Relaxed structures from a DFT study of P on Si's site next to interstitial H in Si2N2O (Cmc21)

They can include metastable forms, forms that only their symmetry keeps from distorting, and reference structures, such as a clean host or a free molecule. Many lattices were held, and may come from another functional. Learned potentials proposed many of the starting structures, and made any amorphous part.

A supercell with the defect (1 H, 32 N, 16 O, 1 P and 31 Si atoms, charge -2), relaxed in r2SCAN:
81
Lattice="8.8847 5.501 0 4.4423 -8.2515 4.8559 4.4423 2.7505 -9.7118" pbc="T T T"
H 10.008 4.519 -8.283
Si 7.24 -0.838 -7.265
Si 11.779 1.881 -7.309
Si 6.069 1.997 -7.281
O 4.483 1.876 -7.078
O 8.98 4.34 -7.129
P 12.388 4.898 -6.663
N 6.895 0.681 -6.524
N 10.806 0.677 -6.533
N 11.577 3.319 -6.479
N 15.198 3.403 -6.497
N 6.457 3.471 -6.517
N 11.087 6.15 -6.497
Si 11.737 -1.896 -4.856
Si 7.289 0.831 -4.857
Si 16.243 0.79 -4.861
Si 10.444 0.869 -4.854
Si 6.029 3.6 -4.875
Si 10.524 6.271 -4.894
Si 6.022 -1.979 -4.791
Si 11.876 3.64 -4.834
O 13.298 -1.484 -4.662
O 8.922 -4.376 -4.614
O 8.858 1.168 -4.631
O 13.409 3.639 -4.193
N 6.473 -3.479 -4.078
N 11.391 -3.398 -4.106
N 6.962 -0.699 -4.12
N 10.789 -0.664 -4.11
N 15.837 -0.712 -4.124
N 6.364 2.076 -4.105
N 11.345 2.088 -4.079
N 10.842 4.806 -4.052
Si 5.989 -3.586 -2.432
Si 11.918 -3.581 -2.435
Si 7.316 -0.835 -2.438
Si 10.458 -0.84 -2.432
Si 16.208 -0.789 -2.447
Si 6.006 1.933 -2.423
Si 11.735 1.922 -2.438
Si 10.458 4.667 -2.412
O 8.883 -1.181 -2.179
O 4.432 1.614 -2.174
O 13.307 1.572 -2.173
O 8.884 4.334 -2.152
N 6.876 -4.824 -1.654
N 6.38 -2.077 -1.683
N 11.398 -2.059 -1.692
N 1.952 0.678 -1.661
N 6.943 0.672 -1.718
N 10.814 0.677 -1.674
N 6.369 3.459 -1.701
N 11.367 3.419 -1.646
Si 7.303 -4.694 0.005
Si 2.86 -1.941 0.014
Si 6.016 -1.945 -0.007
Si 11.805 -1.918 -0.04
Si 1.62 0.847 0.013
Si 7.24 0.82 -0.013
Si 10.424 0.813 -0.01
Si 5.969 3.564 -0.01
O 8.883 -4.331 0.21
O 4.439 -1.66 0.245
O 13.385 -1.6 0.16
O 8.842 1.097 0.175
N 6.191 2.002 0.574
N 6.935 -0.711 0.729
N 6.939 -6.188 0.775
N 6.374 -3.45 0.763
N 11.401 -3.413 0.75
N 2.002 -0.66 0.762
N 10.884 -0.672 0.752
N 11.321 2.065 0.773
Si 7.298 -6.325 2.435
Si 5.973 -3.581 2.433
Si 11.763 -3.576 2.419
Si 10.458 -0.867 2.411
O 8.912 -1.333 2.54
O 4.387 -3.91 2.668
N 6.9 -4.818 3.185
N 11.43 -2.06 3.177

A supercell with the defect (1 H, 64 N, 32 O, 1 P and 63 Si atoms, charge -2), relaxed in PBEsol:
161
Lattice="4.4423 8.2515 -9.7118 -4.4423 -8.2515 -9.7118 -13.327 -2.7505 0" pbc="T T T"
N -1.91 -0.706 -18.688
Si -11.746 -3.584 -16.981
Si -10.454 -0.822 -17.001
Si -7.317 -0.817 -17
Si -1.561 -0.843 -17
O -13.32 -3.963 -16.766
O -8.884 -1.178 -16.722
N -6.381 -2.068 -16.253
N -2.526 -2.069 -16.259
N -11.414 -2.042 -16.267
N -1.919 0.674 -16.259
N -6.947 0.69 -16.241
Si -10.532 -4.66 -14.561
Si -7.366 -4.668 -14.586
Si -11.802 -1.941 -14.565
Si -6.026 -1.926 -14.571
Si -2.878 -1.906 -14.572
Si -10.451 0.833 -14.584
Si -7.31 0.847 -14.57
Si -1.567 0.831 -14.577
O -8.933 -4.328 -14.375
O -4.459 -1.587 -14.31
O -8.882 1.21 -14.309
O -0.024 1.288 -14.333
N -11.612 -3.506 -13.966
N -10.811 -0.688 -13.853
N -10.795 -6.215 -13.845
N -6.425 -3.435 -13.818
N -2.542 -3.436 -13.825
N -6.941 -0.67 -13.826
N -1.953 -0.671 -13.843
N -6.356 2.072 -13.806
N -2.53 2.064 -13.834
H -12.289 -3.769 -13.102
Si -10.419 -6.366 -12.163
Si -1.444 -0.892 -12.173
Si -10.462 -0.79 -12.171
Si 1.547 4.689 -12.154
Si -7.327 -6.365 -12.142
Si -6.076 -3.599 -12.134
Si -2.919 -3.564 -12.143
Si -7.279 -0.787 -12.146
Si -5.965 1.935 -12.134
Si -2.833 1.89 -12.149
Si -1.589 4.68 -12.149
O -8.857 -6.878 -11.98
O -13.268 -4.042 -12.021
O -4.496 -3.958 -11.89
O -8.859 -0.882 -11.878
O -4.407 1.574 -11.867
O -0.02 4.355 -11.887
P -9.82 -3.335 -11.537
N -15.292 -7.556 -11.396
N -11.401 -7.565 -11.389
N -7.035 -4.834 -11.359
N -11.167 -2.111 -11.383
N -6.402 -2.069 -11.391
N -2.567 -2.045 -11.416
N -10.89 0.697 -11.392
N -6.865 0.696 -11.372
N -1.899 0.657 -11.421
N -6.339 3.45 -11.386
N -2.5 3.426 -11.403
N 1.919 6.203 -11.403
N -10.624 -4.915 -11.345
Si -11.686 -1.98 -9.761
Si -1.504 0.815 -9.763
Si -16.162 -10.175 -9.705
Si -14.898 -7.395 -9.726
Si -11.749 -7.368 -9.709
Si -5.962 -7.443 -9.714
Si -10.322 -4.594 -9.693
Si -6.013 -1.916 -9.716
Si -2.879 -1.893 -9.74
Si -10.472 0.814 -9.724
Si -7.319 0.832 -9.722
Si -5.989 3.574 -9.701
Si -2.843 3.566 -9.723
Si 1.565 6.33 -9.719
Si -1.58 6.352 -9.716
Si -7.314 -4.705 -9.646
O -13.334 -7.046 -9.46
O -8.894 1.203 -9.503
O 0.064 1.18 -9.535
O -0.004 6.7 -9.458
O -4.401 -7.091 -9.429
O -4.451 -1.528 -9.441
O -4.414 3.902 -9.433
N -15.233 -8.922 -8.975
N -11.409 -8.919 -8.967
O -8.799 -4.557 -9.005
N -6.335 -3.443 -8.972
N -2.533 -3.419 -8.977
N -6.983 -0.694 -8.968
N -1.906 -0.681 -8.972
N -6.371 2.057 -8.967
N -2.45 2.056 -8.98
N -6.919 4.817 -8.956
N -1.922 4.824 -8.973
N 1.915 4.81 -8.97
N -10.823 -6.161 -8.942
N -6.87 -6.22 -8.949
N -11.389 -3.449 -8.917
N -10.811 -0.688 -8.95
Si -10.437 -6.325 -7.296
Si -7.313 -6.347 -7.291
Si -11.761 -3.592 -7.273
Si -6.004 -3.587 -7.285
Si -2.874 -3.568 -7.297
Si -10.466 -0.839 -7.283
Si -7.332 -0.838 -7.288
Si -1.557 -0.827 -7.293
Si -5.999 1.909 -7.291
Si -2.858 1.909 -7.312
Si -1.577 4.668 -7.291
Si 1.56 4.663 -7.29
O -4.425 1.523 -7.066
O -8.874 -6.719 -6.991
O -13.332 -3.95 -6.971
O -4.436 -3.936 -7.002
O -8.895 -1.194 -6.991
O -0.01 4.305 -7.017
N -15.239 -7.542 -6.556
N -6.351 3.419 -6.563
N -2.526 3.43 -6.552
N -10.813 -4.821 -6.513
N -6.945 -4.824 -6.537
N -11.411 -2.066 -6.518
N -6.372 -2.067 -6.541
N -2.53 -2.047 -6.547
N -10.822 0.684 -6.533
N -6.958 0.676 -6.546
N -1.909 0.693 -6.538
Si -10.446 -4.663 -4.851
Si -7.317 -4.673 -4.864
Si -6.02 -1.912 -4.86
Si -2.88 -1.907 -4.867
Si -10.464 0.844 -4.855
Si -7.322 0.835 -4.864
Si -1.566 0.847 -4.858
Si -11.759 -1.916 -4.847
O -8.88 -4.291 -4.584
O -4.449 -1.55 -4.593
O -8.893 1.186 -4.606
O 0.001 1.191 -4.564
N -11.396 -3.432 -4.097
N -6.374 -3.431 -4.117
N -2.518 -3.427 -4.122
N -10.817 -0.678 -4.105
N -6.98 -0.691 -4.11
N -1.926 -0.677 -4.113
N -2.506 2.084 -4.108
Si -11.748 -3.585 -2.421
Si -10.468 -0.815 -2.427
Si -7.333 -0.816 -2.424
Si -1.553 -0.831 -2.435
O -13.316 -3.968 -2.164
O -8.902 -1.175 -2.153
N -11.4 -2.064 -1.68
N -6.396 -2.062 -1.68
N -1.87 0.694 -1.687

A supercell with the defect (1 H, 64 N, 32 O, 1 P and 63 Si atoms, charge -2), relaxed in RPBE:
161
Lattice="4.4423 8.2515 -9.7118 -4.4423 -8.2515 -9.7118 -13.327 -2.7505 0" pbc="T T T"
N -1.882 -0.71 -18.696
Si -11.752 -3.593 -16.985
Si -1.553 -0.852 -17
Si -10.445 -0.83 -17.003
Si -7.323 -0.827 -17
O -13.319 -4.016 -16.75
O -8.884 -1.231 -16.703
N -6.354 -2.065 -16.261
N -2.551 -2.063 -16.265
N -11.437 -2.037 -16.277
N -1.89 0.677 -16.264
N -6.971 0.693 -16.249
Si -10.516 -4.66 -14.573
Si -7.365 -4.659 -14.59
Si -11.806 -1.926 -14.57
Si -6.017 -1.916 -14.572
Si -2.881 -1.896 -14.57
Si -10.442 0.845 -14.584
Si -1.56 0.836 -14.572
Si -7.313 0.857 -14.57
O -8.928 -4.273 -14.372
O -4.457 -1.532 -14.293
O -8.88 1.261 -14.289
O -0.021 1.328 -14.308
N -11.625 -3.511 -13.995
N -10.766 -6.22 -13.856
N -10.785 -0.69 -13.861
N -6.398 -3.438 -13.825
N -2.569 -3.442 -13.834
N -6.964 -0.674 -13.833
N -1.921 -0.679 -13.847
N -6.328 2.07 -13.815
N -2.554 2.059 -13.841
H -12.251 -3.786 -13.157
Si -10.415 -6.383 -12.164
Si -1.441 -0.914 -12.161
Si -10.458 -0.787 -12.17
Si 1.539 4.687 -12.156
Si -7.333 -6.374 -12.142
Si -6.066 -3.611 -12.133
Si -2.929 -3.573 -12.143
Si -7.277 -0.789 -12.145
Si -5.953 1.93 -12.135
Si -2.836 1.88 -12.149
Si -1.582 4.67 -12.15
O -8.857 -6.926 -11.961
O -13.292 -4.132 -11.959
O -4.496 -4.023 -11.876
O -8.856 -0.908 -11.851
O -0.02 4.3 -11.871
O -4.404 1.522 -11.849
P -9.838 -3.331 -11.541
N -15.265 -7.55 -11.405
N -11.428 -7.566 -11.399
N -10.616 -4.929 -11.351
N -7.057 -4.832 -11.364
N -11.21 -2.099 -11.402
N -6.375 -2.067 -11.398
N -2.625 -2.037 -11.426
N -10.862 0.713 -11.4
N -6.883 0.706 -11.38
N -1.871 0.661 -11.431
N -2.527 3.432 -11.411
N -6.309 3.46 -11.396
N 1.889 6.214 -11.412
Si -11.694 -1.97 -9.765
Si -1.497 0.822 -9.766
Si -16.17 -10.163 -9.707
Si -14.891 -7.385 -9.727
Si -11.757 -7.359 -9.711
Si -5.955 -7.434 -9.714
Si -10.324 -4.581 -9.698
Si -6.009 -1.908 -9.713
Si -2.893 -1.884 -9.741
Si -10.464 0.828 -9.724
Si -7.323 0.844 -9.723
Si -5.981 3.587 -9.703
Si -2.847 3.575 -9.723
Si 1.558 6.343 -9.719
Si -1.573 6.361 -9.717
Si -7.32 -4.699 -9.644
O 0.063 1.232 -9.515
O -8.892 1.259 -9.485
O -13.335 -6.994 -9.439
O -4.402 -7.033 -9.409
O -4.456 -1.477 -9.41
O -4.412 3.96 -9.415
O -0.004 6.756 -9.438
N -15.205 -8.926 -8.984
N -11.437 -8.924 -8.976
N -10.798 -6.168 -8.95
N -6.901 -6.229 -8.956
O -8.8 -4.497 -8.995
N -6.308 -3.45 -8.979
N -2.561 -3.424 -8.986
N -10.782 -0.69 -8.961
N -7.012 -0.698 -8.978
N -1.886 -0.687 -8.982
N -6.341 2.054 -8.979
N -2.476 2.051 -8.99
N -6.946 4.814 -8.968
N -1.891 4.819 -8.982
N 1.889 4.809 -8.977
N -11.42 -3.453 -8.927
Si -7.316 -6.358 -7.288
Si -10.434 -6.333 -7.297
Si -11.77 -3.6 -7.276
Si -5.996 -3.597 -7.285
Si -2.88 -3.577 -7.299
Si -10.459 -0.847 -7.286
Si -7.339 -0.847 -7.29
Si -1.553 -0.838 -7.297
Si -5.991 1.899 -7.295
Si -2.862 1.899 -7.314
Si -1.567 4.658 -7.293
Si 1.556 4.656 -7.289
O -8.874 -6.761 -6.977
O -13.334 -4.002 -6.957
O -4.434 -3.988 -6.984
O -8.895 -1.245 -6.973
O -4.424 1.474 -7.046
O -0.007 4.254 -6.998
N -15.211 -7.536 -6.565
N -6.346 -2.062 -6.551
N -2.557 -2.042 -6.556
N -6.984 0.681 -6.556
N -6.323 3.423 -6.578
N -2.545 3.432 -6.562
N -10.792 -4.817 -6.521
N -6.965 -4.823 -6.543
N -11.438 -2.06 -6.529
N -10.793 0.69 -6.543
N -1.882 0.696 -6.548
Si -10.44 -4.653 -4.853
Si -7.322 -4.665 -4.863
Si -11.765 -1.905 -4.85
Si -6.015 -1.903 -4.862
Si -2.886 -1.896 -4.869
Si -7.328 0.843 -4.866
Si -10.457 0.854 -4.856
Si -1.56 0.856 -4.86
O -8.879 -4.241 -4.57
O -4.45 -1.499 -4.576
O -8.892 1.24 -4.59
O 0.001 1.246 -4.549
N -11.422 -3.435 -4.107
N -6.349 -3.435 -4.125
N -2.544 -3.429 -4.131
N -10.79 -0.682 -4.114
N -7.007 -0.696 -4.12
N -1.9 -0.681 -4.122
N -2.533 2.079 -4.116
Si -11.755 -3.592 -2.423
Si -10.463 -0.824 -2.428
Si -7.341 -0.829 -2.426
Si -1.547 -0.839 -2.436
O -13.316 -4.02 -2.149
O -8.904 -1.231 -2.137
N -11.43 -2.057 -1.689
N -6.369 -2.058 -1.689
N -1.843 0.7 -1.696
